Relaxed surfaces of Ta2C3W (Pnma)

Miller indices refer to the conventional cell with roughly a = 16.2 Å, b = 3.1 Å, c = 5.3 Å. A slab's termination, or an adsorbate's site, needn't be the most stable one. Unless it was free, the lattice is the bulk crystal's, which may come from another functional.

A (001) slab (24 C, 16 Ta and 8 W atoms), relaxed in r2SCAN:
48
Lattice="3.0546 0 0 0 16.1383 0 0 0 26.4043" pbc="T T F"
W 0.764 10.667 7.712
Ta 0.764 13.539 7.668
C 2.291 9.35 8.235
C 2.291 14.914 8.24
C 2.291 12.101 8.444
Ta 0.764 8.156 9.259
Ta 0.764 16.084 9.26
C 2.291 1.291 10.039
C 2.291 6.806 10.01
Ta 2.291 10.696 10.148
W 2.291 13.52 10.124
C 2.291 3.936 10.474
C 0.764 14.868 10.937
W 0.764 2.605 11.001
Ta 0.764 5.411 10.962
C 0.764 9.309 10.99
C 0.764 12.114 11.019
Ta 2.291 0.041 11.887
Ta 2.291 7.985 11.879
Ta 0.764 13.523 12.737
C 0.764 1.293 12.754
C 0.764 4.061 12.793
C 0.764 6.759 12.781
W 0.764 10.676 12.774
W 2.291 5.462 13.631
C 2.291 9.379 13.624
C 2.291 12.077 13.611
C 2.291 14.846 13.65
Ta 2.291 2.615 13.667
Ta 0.764 8.153 14.526
Ta 0.764 16.098 14.517
C 2.291 4.024 15.385
C 2.291 6.829 15.414
Ta 2.291 10.727 15.443
W 2.291 13.533 15.403
C 2.291 1.271 15.468
C 0.764 12.202 15.931
W 0.764 2.618 16.28
Ta 0.764 5.442 16.257
C 0.764 9.332 16.394
C 0.764 14.848 16.365
Ta 2.291 0.054 17.144
Ta 2.291 7.982 17.145
C 0.764 4.037 17.96
C 0.764 1.224 18.165
C 0.764 6.788 18.169
Ta 2.291 2.599 18.736
W 2.291 5.471 18.692

A (011) slab (48 C, 32 Ta and 16 W atoms), relaxed in r2SCAN:
96
Lattice="6.1183 0 0 0 16.1383 0 0 0 26.3786" pbc="T T F"
Ta 4.609 10.702 7.639
Ta 1.55 13.505 7.639
W 1.54 10.639 7.725
W 4.599 13.569 7.725
C 0.024 9.336 8.246
C 3.064 9.315 8.206
C 0.005 14.893 8.206
C 3.083 14.871 8.246
C 0.021 12.082 8.445
C 3.08 12.125 8.445
Ta 4.6 8.15 9.244
Ta 1.541 16.058 9.244
Ta 1.549 8.131 9.251
Ta 4.608 16.077 9.251
C 0.032 1.275 10.012
C 3.055 1.275 10.01
C 3.092 6.794 10.012
C 6.114 6.794 10.01
Ta 3.088 10.695 10.128
W 6.106 10.69 10.127
Ta 0.029 13.512 10.128
W 3.047 13.518 10.127
C 0.015 4.036 10.469
C 3.074 4.033 10.469
C 1.527 9.321 10.947
C 4.586 14.886 10.947
Ta 4.602 2.611 10.962
W 1.546 2.659 10.986
W 4.605 5.41 10.986
Ta 1.543 5.458 10.962
C 4.617 9.331 10.957
C 1.546 12.131 11.02
C 4.605 12.076 11.02
C 1.558 14.876 10.957
Ta 0.018 0.062 11.866
Ta 3.073 0.057 11.874
Ta 0.014 8.013 11.874
Ta 3.077 8.007 11.866
C 1.531 1.307 12.749
C 4.59 6.762 12.749
Ta 1.551 10.68 12.745
W 4.597 10.678 12.738
W 1.538 13.529 12.738
Ta 4.611 13.527 12.745
C 4.618 1.293 12.756
C 1.541 4.024 12.775
C 4.6 4.046 12.775
C 1.559 6.776 12.756
W 0.024 2.609 13.64
Ta 3.07 2.611 13.634
Ta 0.01 5.458 13.634
W 3.083 5.46 13.64
C 0.003 9.362 13.622
C 3.09 9.376 13.63
C 0.021 12.115 13.604
C 3.08 12.093 13.604
C 0.03 14.831 13.63
C 3.062 14.845 13.622
Ta 1.548 8.126 14.505
Ta 4.603 8.131 14.513
Ta 1.544 16.076 14.513
Ta 4.607 16.082 14.505
C 0.004 1.262 15.422
C 3.094 1.252 15.432
C 0.016 4.007 15.359
C 3.075 4.062 15.359
C 0.035 6.817 15.432
C 3.063 6.807 15.422
Ta 0.019 10.68 15.417
W 3.075 10.728 15.393
W 0.016 13.479 15.393
Ta 3.078 13.527 15.417
C 1.547 12.102 15.91
C 4.606 12.105 15.91
Ta 1.533 2.626 16.251
W 4.634 2.621 16.251
W 1.574 5.449 16.251
Ta 4.592 5.443 16.251
C 1.566 9.344 16.368
C 4.589 9.344 16.367
C 1.529 14.863 16.367
C 4.625 14.863 16.368
Ta 0.021 0.081 17.134
Ta 3.072 0.061 17.128
Ta 0.013 8.008 17.128
Ta 3.08 7.988 17.134
C 4.6 4.013 17.934
C 1.54 4.056 17.934
C 4.597 1.267 18.132
C 1.538 6.802 18.132
C 1.557 1.245 18.173
C 4.616 6.824 18.173
Ta 0.012 2.633 18.74
W 3.081 2.569 18.653
Ta 3.071 5.436 18.74
W 0.022 5.5 18.653

A (101) slab (36 C, 24 Ta and 12 W atoms), relaxed in r2SCAN:
72
Lattice="3.0546 0 0 0 16.9867 0 0 0 30.0115" pbc="T T F"
C 2.291 11.713 7.579
W 2.291 16.142 8.026
C 0.764 0.572 8.159
Ta 0.764 10.691 8.531
C 0.764 6.49 8.648
Ta 2.291 2.024 8.758
Ta 2.291 13.288 8.831
W 2.291 7.806 8.864
C 0.764 3.541 9.056
C 0.764 14.97 9.085
Ta 2.291 5.117 9.544
C 2.291 9.632 9.885
C 0.764 12.311 9.996
Ta 0.764 16.823 10.366
C 2.291 1.426 10.743
C 2.291 7.033 10.866
Ta 0.764 2.962 11.211
Ta 2.291 11.316 11.183
Ta 0.764 8.665 11.26
W 0.764 14.153 11.307
C 2.291 4.438 11.659
C 2.291 15.762 11.664
W 0.764 5.936 12.099
C 0.764 10.437 12.505
C 2.291 13.164 12.487
W 2.291 0.705 12.882
C 0.764 2.215 13.274
C 0.764 7.848 13.347
Ta 2.291 3.733 13.743
W 2.291 9.451 13.74
Ta 0.764 12.215 13.74
Ta 2.291 14.988 13.76
C 0.764 16.635 14.141
C 0.764 5.217 14.18
Ta 2.291 6.767 14.629
C 2.291 11.263 14.979
C 0.764 13.996 15.032
Ta 0.764 1.505 15.383
C 2.291 3.055 15.831
C 2.291 8.624 15.87
Ta 0.764 4.54 16.269
Ta 0.764 10.27 16.252
Ta 2.291 13.044 16.271
W 0.764 15.808 16.271
C 2.291 0.424 16.665
C 2.291 6.057 16.737
W 0.764 7.567 17.13
C 0.764 12.095 17.524
C 2.291 14.822 17.506
W 2.291 2.336 17.913
C 0.764 9.497 18.347
C 0.764 3.834 18.352
W 2.291 11.106 18.705
Ta 2.291 5.31 18.801
Ta 0.764 13.943 18.829
Ta 2.291 16.594 18.751
C 0.764 1.24 19.145
C 0.764 6.846 19.268
Ta 2.291 8.436 19.645
C 2.291 12.948 20.016
C 0.764 15.626 20.127
Ta 0.764 3.155 20.467
C 2.291 10.289 20.926
C 2.291 4.732 20.955
W 0.764 0.466 21.148
Ta 0.764 11.971 21.181
Ta 0.764 6.248 21.253
C 2.291 1.783 21.363
Ta 2.291 14.568 21.48
C 2.291 7.701 21.853
W 0.764 9.116 21.986
C 0.764 13.546 22.432

A (102) slab (48 C, 32 Ta and 16 W atoms), relaxed in r2SCAN:
96
Lattice="3.0546 0 0 0 32.709 0 0 0 28.0175" pbc="T T F"
Ta 0.764 30.588 7.707
C 2.291 32.033 8.056
W 0.764 27.758 8.191
C 2.291 29.285 8.696
Ta 0.764 0.644 8.882
C 2.291 26.537 8.911
C 0.764 10.377 9.158
C 2.291 2.095 9.427
C 2.291 4.819 9.447
Ta 0.764 6.248 9.79
Ta 2.291 9.164 9.952
Ta 0.764 25.512 10.103
W 2.291 30.947 10.137
W 0.764 3.501 10.173
Ta 0.764 14.586 10.19
W 0.764 11.66 10.633
C 2.291 16.04 10.552
Ta 2.291 28.161 10.594
C 0.764 32.408 10.725
C 0.764 7.933 11.124
C 2.291 13.256 11.103
C 2.291 24.29 11.05
C 0.764 29.7 11.24
Ta 0.764 17.367 11.375
Ta 2.291 1.154 11.46
C 2.291 10.567 11.595
C 0.764 26.917 11.637
C 0.764 5.265 11.709
C 2.291 18.816 11.933
C 2.291 21.514 11.941
C 0.764 2.526 12.118
Ta 0.764 23.049 12.203
W 2.291 6.775 12.284
W 2.291 14.945 12.614
Ta 0.764 9.418 12.664
W 0.764 20.278 12.667
Ta 2.291 25.738 12.716
Ta 0.764 31.365 12.718
Ta 2.291 3.969 12.811
Ta 2.291 12.168 13.156
C 0.764 16.416 13.213
W 0.764 28.553 13.188
C 2.291 0.111 13.415
C 0.764 13.731 13.736
C 2.291 8.347 13.766
C 0.764 24.67 13.796
C 2.291 30.07 13.803
Ta 2.291 17.862 13.962
Ta 0.764 1.5 14.055
C 0.764 22.001 14.215
C 2.291 27.4 14.222
C 2.291 5.631 14.281
C 0.764 11.015 14.251
C 0.764 19.251 14.602
C 2.291 2.946 14.804
W 2.291 23.517 14.829
Ta 0.764 7.194 14.862
Ta 0.764 15.392 15.206
Ta 2.291 20.706 15.299
Ta 0.764 26.333 15.301
W 0.764 4.417 15.403
Ta 2.291 9.943 15.353
W 2.291 31.793 15.35
W 0.764 12.587 15.734
Ta 2.291 29.022 15.815
C 2.291 16.836 15.9
C 0.764 0.546 16.084
C 0.764 30.557 16.077
C 2.291 14.097 16.308
C 0.764 8.795 16.423
C 2.291 25.153 16.381
Ta 2.291 1.995 16.643
Ta 0.764 18.208 16.558
C 2.291 22.37 16.777
C 0.764 6.106 16.914
C 2.291 11.429 16.894
C 0.764 27.78 16.967
C 2.291 19.663 17.292
W 2.291 7.702 17.385
Ta 0.764 23.909 17.423
C 0.764 3.322 17.465
Ta 2.291 4.776 17.828
W 2.291 15.861 17.845
W 0.764 21.124 17.88
Ta 2.291 26.558 17.915
Ta 0.764 10.198 18.066
Ta 2.291 13.114 18.228
C 0.764 14.543 18.57
C 0.764 17.266 18.59
C 2.291 8.985 18.86
Ta 2.291 18.717 19.136
C 0.764 25.533 19.106
C 0.764 22.785 19.322
W 2.291 24.312 19.826
C 0.764 20.038 19.962
Ta 2.291 21.482 20.311

A (111) slab (48 C, 32 Ta and 16 W atoms), relaxed in r2SCAN with the first 44 atoms held:
96
Lattice="6.1183 0 0 1.525 16.3538 0 0 0 26.4508" pbc="T T F"
W 6.121 9.543 11.131
Ta 3.078 9.551 11.142
Ta 1.535 15.068 11.146
Ta 1.534 4.233 11.155
W 4.61 4.241 11.166
Ta 4.602 15.07 11.151
W 3.061 12.348 11.591
Ta 6.137 12.337 11.599
C 1.529 8.094 11.785
C 4.615 8.102 11.802
C 1.548 10.822 12.243
C 4.607 10.78 12.236
C 3.056 16.211 12.222
C 6.142 16.197 12.235
Ta 3.069 6.68 12.452
Ta 6.136 6.676 12.456
C 1.539 2.533 12.665
C 4.598 2.575 12.672
C 1.555 13.499 12.687
C 4.588 13.513 12.674
C 1.558 5.262 13.124
C 4.591 5.253 13.107
Ta 3.068 1.019 13.31
W 6.144 1.008 13.317
W 4.596 9.115 13.743
W 3.085 3.812 13.777
Ta 6.127 3.804 13.766
Ta 1.553 9.123 13.754
Ta 3.077 14.642 13.763
Ta 6.128 14.639 13.758
W 1.536 11.92 14.203
Ta 4.612 11.908 14.211
C 3.09 7.674 14.414
C 6.122 7.665 14.397
C 3.082 10.352 14.848
C 1.531 15.782 14.833
C 4.617 15.768 14.847
C 6.141 10.394 14.855
Ta 4.611 6.248 15.068
Ta 1.544 6.251 15.064
C 3.073 2.147 15.284
C 6.132 2.105 15.277
C 3.063 13.084 15.285
C 6.149 13.071 15.299
C 1.536 14.309 7.583
C 4.601 14.032 7.651
Ta 3.04 15.343 8.515
Ta 6.151 15.357 8.522
W 1.542 9.867 8.748
Ta 4.605 9.905 8.654
C 3.068 8.473 9.047
Ta 1.546 12.787 9.017
C 6.138 8.491 9.089
W 4.594 12.855 9.129
C 0.031 0.229 9.515
C 3.062 0.251 9.498
C 3.066 11.223 9.593
C 6.148 11.19 9.587
Ta 1.549 7.149 9.902
Ta 4.598 7.18 9.902
C 3.066 13.936 10.077
C 6.134 13.946 10.066
C 3.074 2.929 10.426
C 6.13 2.921 10.424
C 3.088 5.725 10.434
C 6.116 5.725 10.426
Ta 4.599 1.436 10.662
W 1.547 1.453 10.706
C 3.063 4.838 15.769
C 6.156 4.842 15.778
Ta 1.535 0.591 15.903
W 4.63 0.588 15.905
W 1.573 3.379 16.37
Ta 4.594 3.37 16.371
Ta 6.141 8.64 16.388
W 3.075 8.679 16.359
Ta 1.546 14.264 16.424
Ta 4.604 14.257 16.421
Ta 3.073 11.444 16.716
W 6.146 11.402 16.669
C 1.569 7.211 17.104
C 4.588 7.216 17.104
C 1.544 10.076 17.091
C 4.618 10.09 17.082
C 6.126 15.311 17.539
Ta 3.082 5.753 17.643
Ta 6.132 5.772 17.639
C 3.081 15.283 17.574
C 1.545 1.734 17.813
C 4.599 1.692 17.807
W 3.083 0.161 18.267
Ta 6.13 0.2 18.366
C 1.537 4.417 18.44
C 4.618 4.431 18.484
W 6.142 3.051 18.75
Ta 3.069 2.975 18.828
